Relaxed point defects in Pr2VAsO8 (I-4m2)

Each is one defect in a periodic cell, named by the atoms that it adds and removes. Nearby atoms may have rearranged, and its site needn't be the most stable one. Unless it was free, the lattice is the bulk crystal's, which may come from another functional.

V in place of one O atom (As4O31Pr8V5, charge -2, atomic moments summing to 0.7 μB), loosely relaxed in r2SCAN:
48
Lattice="0 7.3803 -6.4912 7.3803 0 -6.4912 -7.3803 0 -6.4912" pbc="T T T"
O 0.354 5.994 -17.369
V 0.119 7.224 -16.154
O -1.2 7.036 -15.064
As -0.379 3.571 -14.679
Pr -3.463 7.314 -14.735
Pr 3.798 7.377 -14.721
O 3.578 5.047 -14.222
O -0.04 4.872 -13.48
O 0.289 2.015 -12.918
Pr 0.002 7.214 -12.879
Pr 7.199 7.16 -12.88
O -2.383 7.317 -12.485
O 4.931 7.264 -12.446
O 2.372 3.427 -11.894
O -2.423 3.761 -11.876
Pr -0.025 3.673 -11.322
O 0.252 6.03 -10.748
O -0.199 1.217 -10.571
O 3.491 6.072 -10.362
O -3.835 6.191 -10.44
O -3.646 1.311 -10.335
O 4.02 1.355 -10.238
Pr 3.689 3.681 -9.803
Pr -3.864 3.762 -9.781
O 5.959 4.27 -9.486
O 1.278 3.493 -9.17
O -6.211 3.627 -9.159
O -1.383 3.68 -9.174
O 1.427 0.053 -8.587
O -1.208 7.191 -8.532
As -0.057 3.533 -8.117
O -3.642 2.301 -7.748
O 3.814 2.384 -7.623
O 3.559 5.034 -7.6
O -0.146 2.219 -7.054
O 0.067 4.835 -7.031
V -5.269 1.774 -6.634
V -3.603 3.743 -6.578
V 3.676 3.694 -6.522
O 2.371 0.113 -6.067
O 2.337 3.581 -5.456
O -2.327 3.712 -5.432
As -3.79 0.211 -5
As 3.595 0.018 -4.927
Pr -0.021 3.581 -4.839
O 0.126 1.273 -4.319
V 0.22 0.005 -3.091
O 1.484 0.273 -1.687

V in place of one O atom (As4O31Pr8V5, charge -4, atomic moments summing to 4.1 μB), loosely relaxed in r2SCAN:
48
Lattice="0 7.3803 -6.4912 7.3803 0 -6.4912 -7.3803 0 -6.4912" pbc="T T T"
O 0.244 6.01 -17.418
V 0.03 7.226 -16.193
O -1.297 7.068 -15.107
As -0.328 3.483 -14.685
Pr -3.615 7.3 -14.689
O 3.564 5.093 -14.229
O -0.047 4.819 -13.523
V -3.69 3.715 -12.986
V 3.78 3.828 -13.017
O 0.524 2 -12.923
Pr -0.03 7.177 -12.948
O -2.38 7.23 -12.489
O 4.966 7.359 -12.44
O -2.399 3.672 -11.761
O 2.395 3.657 -11.792
Pr -0.064 3.645 -11.346
O 0.177 5.96 -10.881
O -0.243 1.235 -10.602
O 3.579 6.079 -10.385
O -3.812 6.226 -10.386
O -3.704 1.316 -10.289
O 4.156 1.368 -10.182
Pr -3.839 3.772 -9.77
Pr 3.731 3.71 -9.74
V 0.069 7.312 -9.697
O 6.018 4.201 -9.463
O 1.267 3.486 -9.203
O -6.195 3.579 -9.179
O -1.381 3.672 -9.142
O 1.352 0.007 -8.615
O -1.295 7.251 -8.512
O 1.4 7.278 -8.486
Pr 3.758 0.064 -8.196
As -0.036 3.529 -8.12
O -3.665 2.331 -7.657
O 3.819 2.39 -7.671
O 3.541 5.038 -7.687
O -0.089 2.208 -7.066
O 0.067 4.829 -7.039
Pr -0.091 7.196 -6.497
V -5.017 1.867 -6.268
O 2.361 0.121 -6.024
O -2.277 3.781 -5.437
O 2.331 3.695 -5.341
As 3.627 0.045 -4.915
As -3.728 0.239 -4.95
Pr 0.03 3.566 -4.848
O -0.059 1.231 -4.422

V in place of one Pr atom (As4O32Pr7V5, charge +2), loosely relaxed in r2SCAN:
48
Lattice="0 7.3803 -6.4912 7.3803 0 -6.4912 -7.3803 0 -6.4912" pbc="T T T"
O -0.022 6.575 -17.321
As -0.012 3.686 -14.679
Pr 3.679 7.378 -14.656
O -3.503 5.004 -14.093
O 3.436 5.004 -14.076
O 0.019 2.437 -13.51
O 0.02 4.94 -13.516
Pr -0.009 7.374 -13.097
V -3.399 3.691 -13.017
V 3.373 3.69 -12.99
O -2.387 7.345 -12.505
O 2.361 7.362 -12.5
O -1.852 3.692 -12.015
O 1.892 3.691 -11.96
O -4.695 3.691 -11.924
O 4.705 3.689 -11.91
V -0.028 3.692 -11.75
As -3.703 7.372 -11.417
O -0.01 2.107 -10.878
O -0.012 5.284 -10.884
O -3.698 1.316 -10.323
O 3.68 1.304 -10.329
O -3.701 6.065 -10.322
O 3.684 6.075 -10.327
V -0.014 0.543 -9.814
V -0.015 6.843 -9.817
Pr -3.613 3.689 -9.699
Pr 3.526 3.692 -9.718
O -6.113 3.685 -9.304
O 6.039 3.684 -9.242
O -1.428 3.695 -8.888
O 1.36 3.69 -8.88
O -1.307 0.353 -8.728
O 1.285 0.352 -8.733
O -1.309 7.031 -8.731
O 1.284 7.03 -8.737
Pr -3.702 0.003 -8.167
As -0.035 3.69 -7.971
O -3.94 2.376 -7.584
O 3.879 2.378 -7.601
O -0.037 2.379 -6.841
O -0.033 4.994 -6.833
Pr -0.011 7.379 -6.611
O -5.02 0.016 -6.01
O 4.995 0.036 -6.013
As 3.68 0.007 -4.925
Pr -0.088 3.678 -4.865
O -0.023 0.815 -4.34

V in place of one Pr atom (As4O32Pr7V5, charge +3, atomic moments summing to 0.8 μB), loosely relaxed in r2SCAN:
48
Lattice="0 7.3803 -6.4912 7.3803 0 -6.4912 -7.3803 0 -6.4912" pbc="T T T"
O -0.023 6.593 -17.328
As -0.014 3.687 -14.662
Pr -3.699 7.379 -14.662
O -3.525 4.997 -14.102
O 3.495 4.991 -14.078
O 0.001 2.445 -13.486
O 0.001 4.938 -13.496
Pr -0.018 7.358 -13.106
V -3.425 3.693 -13.012
V 3.388 3.672 -12.986
O -2.387 7.335 -12.511
O 2.362 7.341 -12.515
O -1.895 3.694 -11.999
O 1.905 3.696 -11.971
O -4.74 3.697 -11.931
O 4.731 3.667 -11.916
V -0.042 3.703 -11.765
As -3.703 7.363 -11.429
As 3.677 7.379 -11.429
O -0.012 5.264 -10.872
O -0.014 2.154 -10.847
O -3.713 1.311 -10.342
O 3.68 1.302 -10.345
O -3.705 6.06 -10.33
O 3.695 6.066 -10.344
V -0.013 0.552 -9.813
V -0.013 6.848 -9.819
Pr -3.657 3.687 -9.727
Pr 3.583 3.684 -9.739
O -6.106 3.686 -9.271
O 6.049 3.679 -9.237
O -1.413 3.73 -8.872
O 1.35 3.693 -8.876
O -1.311 0.372 -8.732
O 1.284 0.359 -8.733
O -1.303 7.032 -8.731
O 1.287 7.025 -8.74
Pr 3.678 0 -8.182
As -0.03 3.686 -7.924
O -3.926 2.371 -7.592
O 3.853 2.38 -7.603
O -0.032 2.373 -6.83
O -0.025 5.001 -6.824
O -5.021 0.011 -6.02
O 4.995 0.041 -6.024
Pr -0.055 3.663 -4.829
O -0.016 0.813 -4.348
Pr -0.001 0.028 -0.121

V in place of one Pr atom (As4O32Pr7V5, charge +1, atomic moments summing to 0.9 μB), loosely relaxed in r2SCAN:
48
Lattice="0 7.3803 -6.4912 7.3803 0 -6.4912 -7.3803 0 -6.4912" pbc="T T T"
O -0.02 6.482 -17.34
As -0.015 3.688 -14.659
Pr 3.673 7.378 -14.651
O -3.519 5.009 -14.068
O 3.485 5.008 -14.063
O -0.017 2.448 -13.479
O -0.016 4.928 -13.48
Pr -0.017 7.364 -13.093
V -3.461 3.691 -12.971
V 3.434 3.69 -12.963
O -2.393 7.356 -12.494
O 2.357 7.359 -12.494
O -4.806 3.691 -11.901
O -2.035 3.692 -11.898
O 2.018 3.693 -11.897
O 4.785 3.689 -11.894
V -0.032 3.688 -11.738
As -3.71 7.379 -11.409
O -0.019 5.441 -10.95
O -0.017 1.95 -10.946
O -3.725 1.309 -10.318
O 3.69 1.306 -10.318
O -3.726 6.071 -10.318
O 3.694 6.075 -10.316
V -0.016 0.477 -9.845
V -0.017 6.907 -9.848
Pr -3.595 3.69 -9.718
Pr 3.556 3.691 -9.725
O -6.098 3.686 -9.257
O 6.061 3.685 -9.25
O -1.388 3.694 -8.967
O 1.354 3.69 -8.958
O -1.315 0.313 -8.745
O 1.283 0.308 -8.745
O -1.316 7.072 -8.746
O 1.283 7.07 -8.746
Pr -3.707 0.003 -8.159
As -0.02 3.69 -8.013
O -3.892 2.372 -7.573
O 3.864 2.373 -7.574
O -0.022 2.382 -6.883
O -0.02 4.992 -6.877
O -5.025 0.019 -6.004
O 4.988 0.024 -6.004
As 3.673 0.001 -4.917
Pr -0.026 3.681 -4.875
O -0.018 0.905 -4.361
Pr -0.018 0.009 -0.111

As in place of one O atom (As5O31Pr8V4, charge +1), loosely relaxed in r2SCAN:
48
Lattice="0 7.3803 -6.4912 7.3803 0 -6.4912 -7.3803 0 -6.4912" pbc="T T T"
O 0.147 6.17 -17.399
As -0.073 3.826 -14.622
Pr 3.755 7.325 -14.59
O 3.615 4.941 -14.015
O -4.027 5.106 -13.86
O -0.081 2.52 -13.535
O -0.055 5.111 -13.517
V 3.616 3.618 -12.942
As -5.124 5.891 -12.468
O -2.247 7.321 -12.494
O 2.424 7.32 -12.423
O 5.013 7.287 -12.445
O -2.504 3.672 -11.866
O 2.297 3.63 -11.847
Pr -0.072 3.807 -11.357
As -3.42 7.096 -11.273
As 3.72 7.295 -11.343
O 0.078 1.418 -10.901
O 0.07 6.149 -10.811
O 3.715 1.146 -10.361
O -3.546 1.224 -10.268
O 3.716 5.992 -10.25
O -3.115 5.958 -10.022
V 0.105 0.104 -9.792
Pr 3.61 3.587 -9.765
Pr -3.759 3.598 -9.66
O -1.383 3.628 -9.231
O 1.242 3.73 -9.185
O -6.144 3.809 -9.215
O 5.99 3.85 -9.207
O -1.22 0.039 -8.711
O 1.418 0.097 -8.685
Pr -3.535 0.012 -8.196
As -0.095 3.717 -8.134
O -3.788 2.289 -7.558
O 3.754 2.386 -7.641
O -0.163 5.047 -7.078
O -0.073 2.429 -7.034
Pr 7.251 0.187 -6.588
Pr 0.1 0.086 -6.511
V 3.527 3.528 -6.379
O -2.438 3.618 -5.363
O 2.315 2.978 -5.332
Pr -0.07 3.745 -4.884
O 0.023 1.409 -4.374
V 0.068 0.116 -3.257
O 1.389 0.15 -2.158
O -1.271 0.182 -2.168

As in place of one O atom (As5O31Pr8V4, charge +3), loosely relaxed in r2SCAN:
48
Lattice="0 7.3803 -6.4912 7.3803 0 -6.4912 -7.3803 0 -6.4912" pbc="T T T"
O 0.512 5.906 -17.39
V 0.101 7.316 -16.253
O -1.268 7.188 -15.273
As 0.008 3.675 -14.61
O 3.604 5.027 -14.124
O -3.599 5.047 -13.98
O -0.056 2.349 -13.542
O 0.064 4.962 -13.51
V -3.613 3.683 -12.973
V 3.638 3.733 -12.984
Pr -0.014 7.305 -12.978
O 4.949 7.351 -12.469
O 2.36 3.63 -11.852
O 4.95 3.772 -11.885
As -5.295 5.821 -11.869
O -2.37 3.644 -11.835
O -5.059 4.015 -11.825
Pr 0.022 3.632 -11.337
O 0.025 1.197 -10.892
O 0.114 5.961 -10.849
O -4.105 6.201 -10.601
O -3.707 1.346 -10.324
O 3.645 6.118 -10.294
O 4.137 1.413 -10.098
Pr 3.664 3.776 -9.712
V 0.063 7.248 -9.738
Pr -3.654 3.638 -9.638
O -6.086 3.609 -9.23
O -1.304 3.683 -9.158
O 6.05 3.754 -9.172
O 1.316 3.627 -9.143
O 1.348 0.143 -8.659
O -1.325 7.187 -8.706
O 1.332 7.319 -8.555
Pr -3.625 0.05 -8.212
Pr 3.7 0.007 -8.141
As 0.003 3.645 -8.065
O -3.701 2.377 -7.566
O 3.689 2.376 -7.52
O -0.043 2.308 -7.014
O 0.03 4.935 -6.941
Pr 7.167 0.03 -6.63
O -2.394 0.147 -6
O 2.35 0.062 -6.007
As -3.737 0.651 -5.051
As 3.627 0.024 -4.909
Pr -0.175 3.451 -4.834
O 0.035 1.191 -4.33

As in place of one O atom (As5O31Pr8V4, charge +5), loosely relaxed in r2SCAN:
48
Lattice="0 7.3803 -6.4912 7.3803 0 -6.4912 -7.3803 0 -6.4912" pbc="T T T"
O 0.604 5.984 -17.451
V 0.04 7.335 -16.286
O -1.324 7.17 -15.313
As 0.016 3.666 -14.632
O 3.625 5.019 -14.068
O -3.541 5.079 -13.977
O -0.087 2.332 -13.563
O 0.071 4.962 -13.541
Pr -0.001 7.33 -13.096
V -3.566 3.719 -12.974
V 3.676 3.702 -12.937
O 4.875 7.311 -12.431
O -2.357 7.363 -12.391
O 2.375 3.634 -11.852
O -5.036 4.152 -11.856
As -5.229 5.905 -11.897
O -2.354 3.689 -11.812
O 4.982 3.782 -11.833
Pr 0.059 3.627 -11.353
O 0.377 5.997 -10.978
O -0.076 1.203 -10.928
O -3.993 6.124 -10.514
O -3.73 1.348 -10.26
O 3.708 1.354 -10.182
O 3.536 6.129 -10.223
V 0.083 7.225 -9.902
Pr 3.675 3.771 -9.72
Pr -3.629 3.632 -9.587
O -1.747 7.026 -9.486
O -6.068 3.599 -9.242
O 6.066 3.703 -9.206
O -1.269 3.816 -9.175
O 1.341 3.667 -9.145
O 1.263 0.207 -8.675
O 1.127 7.349 -8.56
Pr -3.706 0.064 -8.158
As 0.027 3.721 -8.076
Pr 3.471 0 -7.974
O -3.647 2.34 -7.52
O 3.753 2.391 -7.506
O -0.047 2.386 -7.02
O 0.073 5.039 -6.959
Pr 7.056 0.082 -6.577
O 2.296 0.146 -5.928
As 3.579 0.029 -4.828
Pr -0.125 3.536 -4.847
O -0.007 1.189 -4.414
As -2.839 0.074 -4.317

As in place of one O atom (As5O31Pr8V4, charge -1), loosely relaxed in r2SCAN:
48
Lattice="0 7.3803 -6.4912 7.3803 0 -6.4912 -7.3803 0 -6.4912" pbc="T T T"
O -0.447 6.12 -17.232
O 1.288 7.288 -15.189
As 0.006 3.763 -14.622
Pr -3.663 7.232 -14.609
Pr 3.653 7.351 -14.58
O 3.685 4.942 -14.029
O 0.056 2.468 -13.519
O -0.066 5.071 -13.541
O 2.318 7.314 -12.423
As -5.187 6.109 -12.294
O 2.364 3.619 -11.871
O -2.392 3.701 -11.914
Pr -0.005 3.771 -11.367
As 3.626 7.331 -11.349
As -3.508 7.128 -11.218
O 0.02 1.372 -10.891
O -0.017 6.129 -10.809
O 3.666 5.994 -10.312
O -3.691 1.221 -10.235
O 3.718 1.172 -10.249
O -3.078 5.99 -9.985
V -0.081 0.065 -9.751
Pr 3.738 3.558 -9.751
Pr -3.685 3.619 -9.736
O 6.135 3.625 -9.259
O -1.311 3.594 -9.239
O -6.043 3.831 -9.184
O 1.305 3.768 -9.199
O -1.331 0.246 -8.586
As -0.025 3.719 -8.142
O 3.983 4.875 -7.822
O -3.743 2.279 -7.591
O 3.647 2.351 -7.597
O -0.156 5.056 -7.102
O 0.05 2.44 -7.034
Pr -0.003 0.081 -6.494
Pr 7.196 0.129 -6.54
V -3.694 3.597 -6.485
V 3.653 3.717 -6.503
O 4.912 0.015 -5.97
O -2.301 0.041 -5.92
O 2.393 3.259 -5.363
O -2.349 3.579 -5.415
Pr 0.067 3.795 -4.892
O 0.052 1.408 -4.363
V 0.003 0.102 -3.25
O 1.322 0.089 -2.161
O -1.32 0.218 -2.144

As in place of one O atom (As5O31Pr8V4, charge +2, atomic moments summing to 0.9 μB), loosely relaxed in r2SCAN:
48
Lattice="0 7.3803 -6.4912 7.3803 0 -6.4912 -7.3803 0 -6.4912" pbc="T T T"
O 0.516 5.899 -17.404
V 0.106 7.301 -16.259
O -1.265 7.179 -15.274
Pr -3.634 7.363 -14.688
As 0.007 3.663 -14.604
O 3.607 5.048 -14.111
O -3.68 5.076 -14.047
O -0.069 2.335 -13.54
O 0.068 4.947 -13.501
V -3.556 3.643 -12.965
V 3.646 3.751 -12.973
Pr -0.01 7.286 -12.981
O 4.946 7.372 -12.466
O 2.358 3.654 -11.851
O 4.966 3.793 -11.88
As -5.284 5.808 -11.89
O -5.069 4.063 -11.801
O -2.355 3.68 -11.723
Pr -0.009 3.619 -11.327
O 0.041 1.179 -10.911
O 0.121 5.957 -10.851
O -4.118 6.24 -10.607
O -3.731 1.342 -10.309
O 3.636 6.117 -10.315
O 4.2 1.437 -10.123
Pr -3.662 3.662 -9.651
Pr 3.658 3.789 -9.662
V 0.059 7.242 -9.741
O -6.082 3.596 -9.212
O 1.285 3.604 -9.157
O 6.067 3.761 -9.179
O -1.318 3.655 -9.135
O 1.344 0.121 -8.651
O -1.323 7.165 -8.711
O 1.321 7.316 -8.56
Pr 3.703 0.061 -8.17
As -0.007 3.627 -8.059
O 3.665 2.362 -7.615
O -3.692 2.389 -7.548
O -0.038 2.296 -6.998
O -0.002 4.92 -6.947
Pr 7.168 0.007 -6.635
O 2.348 0.068 -6.011
O -2.367 0.151 -6.004
As -3.699 0.685 -5.065
As 3.622 0.036 -4.908
Pr -0.152 3.455 -4.819
O 0.042 1.185 -4.331

As in place of one O atom (As5O31Pr8V4, charge +4, atomic moments summing to 0.8 μB), loosely relaxed in r2SCAN:
48
Lattice="0 7.3803 -6.4912 7.3803 0 -6.4912 -7.3803 0 -6.4912" pbc="T T T"
O 0.635 5.986 -17.411
V 0.066 7.359 -16.277
O -1.307 7.174 -15.32
As 0.019 3.667 -14.639
Pr 3.554 7.367 -14.517
O 3.607 4.999 -14.09
O -3.54 5.054 -14.025
O -0.056 2.348 -13.56
O 0.082 4.971 -13.552
Pr -0.028 7.322 -13.065
V -3.595 3.717 -12.997
V 3.656 3.684 -12.965
O 4.881 7.317 -12.44
O 2.364 3.63 -11.859
O -2.362 3.667 -11.852
O 4.978 3.745 -11.873
O -5.03 4.17 -11.858
As -5.17 5.952 -11.824
Pr 0.043 3.644 -11.359
O -0.057 1.218 -10.925
O 0.064 6 -10.88
O -3.93 6.123 -10.51
O -3.754 1.338 -10.312
O 3.566 6.092 -10.266
O 3.813 1.327 -10.223
V -0.022 7.273 -9.765
Pr 3.68 3.734 -9.743
Pr -3.634 3.62 -9.618
O -6.074 3.592 -9.261
O -1.286 3.723 -9.172
O 1.332 3.67 -9.166
O 6.065 3.727 -9.209
O 1.283 0.23 -8.655
O -1.446 7.173 -8.732
Pr -3.717 0.048 -8.217
As 0.024 3.694 -8.087
O -3.698 2.341 -7.563
O 3.674 2.383 -7.519
O -0.011 2.364 -7.018
O 0.058 5.002 -6.974
Pr 7.081 0.051 -6.638
O -2.501 0.092 -6.126
O 2.277 0.073 -5.945
As 3.575 0.001 -4.863
Pr -0.121 3.538 -4.859
As -2.658 0.111 -4.446
O -0.243 1.207 -4.378
O 1.237 0.008 -2.121

As in place of one Pr atom (As5O32Pr7V4, charge +2), loosely relaxed in r2SCAN:
48
Lattice="0 7.3803 -6.4912 7.3803 0 -6.4912 -7.3803 0 -6.4912" pbc="T T T"
O 0.009 6.568 -17.288
As -0.003 3.697 -14.677
Pr -3.695 7.379 -14.637
Pr 3.687 7.373 -14.638
O 3.44 4.998 -14.064
O -3.432 4.992 -14.049
O -0.022 2.474 -13.454
O -0.02 4.912 -13.447
V -3.358 3.687 -12.965
V 3.336 3.687 -12.98
O -2.38 7.356 -12.483
O 2.373 7.352 -12.485
O -4.694 3.693 -11.894
O -1.869 3.684 -11.879
O 1.84 3.682 -11.896
O 4.649 3.692 -11.91
As -0.009 3.684 -11.824
As -3.693 7.378 -11.392
As 3.684 7.377 -11.392
O -0.011 2.058 -10.936
O -0.007 5.287 -10.915
O -3.714 1.31 -10.303
O 3.702 1.306 -10.298
O -3.708 6.064 -10.304
O 3.698 6.068 -10.299
V -0.001 0.572 -9.806
V -0.002 6.78 -9.793
Pr -3.52 3.686 -9.686
Pr 3.548 3.687 -9.702
O 6.091 3.698 -9.273
O -6.051 3.697 -9.217
O -1.375 3.676 -8.858
O 1.407 3.672 -8.839
O -1.298 0.382 -8.715
O 1.291 0.387 -8.708
O -1.3 6.99 -8.703
O 1.293 6.979 -8.7
As 0.01 3.684 -7.939
O -3.937 2.375 -7.57
O 3.948 2.38 -7.556
O 0.006 2.397 -6.782
O 0.009 4.998 -6.812
Pr -0.005 0.022 -6.568
Pr -0.006 7.37 -6.571
O -5.008 0.02 -5.99
O 5 0.021 -5.988
Pr 0.076 3.728 -4.846
O 0.008 0.772 -4.298

As in place of one Pr atom (As5O32Pr7V4, charge +3, atomic moments summing to 0.8 μB), loosely relaxed in r2SCAN:
48
Lattice="0 7.3803 -6.4912 7.3803 0 -6.4912 -7.3803 0 -6.4912" pbc="T T T"
O 0.003 6.58 -17.288
As -0.003 3.698 -14.668
Pr 3.69 7.375 -14.657
Pr -3.694 7.378 -14.643
O -3.438 4.993 -14.064
O 3.467 4.996 -14.069
O -0.016 2.486 -13.437
O -0.015 4.901 -13.429
V -3.357 3.693 -12.978
V 3.342 3.682 -12.988
O 2.375 7.337 -12.492
O -2.381 7.353 -12.489
O -4.693 3.705 -11.909
O -1.865 3.679 -11.886
O 1.845 3.685 -11.898
O 4.665 3.68 -11.921
As -0.006 3.682 -11.819
As -3.693 7.378 -11.399
As 3.686 7.377 -11.4
O -0.008 2.084 -10.92
O -0.005 5.256 -10.898
O -3.722 1.313 -10.319
O 3.702 1.31 -10.309
O -3.709 6.064 -10.311
O 3.714 6.062 -10.316
V -0.002 0.578 -9.797
V 0 6.773 -9.789
Pr -3.57 3.692 -9.709
Pr 3.589 3.681 -9.718
O -6.056 3.705 -9.212
O 6.079 3.695 -9.249
O -1.355 3.681 -8.859
O 1.375 3.651 -8.853
O -1.304 0.4 -8.713
O 1.289 0.397 -8.703
O -1.296 6.978 -8.7
O 1.302 6.961 -8.704
As 0.007 3.682 -7.885
O -3.932 2.378 -7.582
O 3.918 2.379 -7.565
O 0.005 2.399 -6.756
O 0.009 5.001 -6.799
Pr -0.015 0.003 -6.57
O -5.006 0.022 -5.996
O 5.002 0.034 -5.996
Pr 0.048 3.744 -4.794
O 0.009 0.758 -4.298
Pr 0.008 0.011 -0.086

As in place of one Pr atom (As5O32Pr7V4, charge +1, atomic moments summing to 0.9 μB), loosely relaxed in r2SCAN:
48
Lattice="0 7.3803 -6.4912 7.3803 0 -6.4912 -7.3803 0 -6.4912" pbc="T T T"
O 0.001 6.155 -17.301
As -0.002 3.68 -14.651
Pr -3.686 7.379 -14.616
O -3.527 5.002 -14.058
O 3.521 5.001 -14.056
O -0.001 2.485 -13.382
O 0.002 4.899 -13.399
V -3.455 3.693 -12.973
V 3.448 3.693 -12.973
O -4.996 7.359 -12.454
O 4.997 7.358 -12.453
O -4.781 3.69 -11.89
O -2.006 3.709 -11.899
O 1.988 3.707 -11.897
O 4.771 3.691 -11.89
As 0.011 3.73 -11.85
As -3.69 7.379 -11.362
As 3.69 7.379 -11.363
O 0.002 1.48 -10.927
O 0.01 5.858 -10.946
O -3.674 1.312 -10.281
O 3.673 1.313 -10.281
O -3.675 6.067 -10.279
O 3.672 6.066 -10.28
V 0.002 0.161 -9.782
V 0.003 7.184 -9.781
Pr -3.548 3.69 -9.717
Pr 3.547 3.69 -9.711
O -6.06 3.681 -9.189
O 6.057 3.68 -9.189
O -1.36 3.689 -9.032
O 1.357 3.681 -9.033
O -1.307 0.101 -8.667
O 1.309 0.099 -8.666
O -1.304 7.255 -8.671
O 1.308 7.258 -8.669
Pr 3.689 0.001 -8.125
As -0.001 3.686 -8.066
O -3.863 2.38 -7.56
O 3.861 2.379 -7.562
O -0.004 2.396 -6.925
O 0.003 4.976 -6.925
Pr 0.001 0.04 -6.507
Pr 0 7.337 -6.493
O -2.381 0.015 -5.959
O 2.382 0.015 -5.961
Pr 0.002 3.685 -4.874
O 0.001 1.191 -4.312
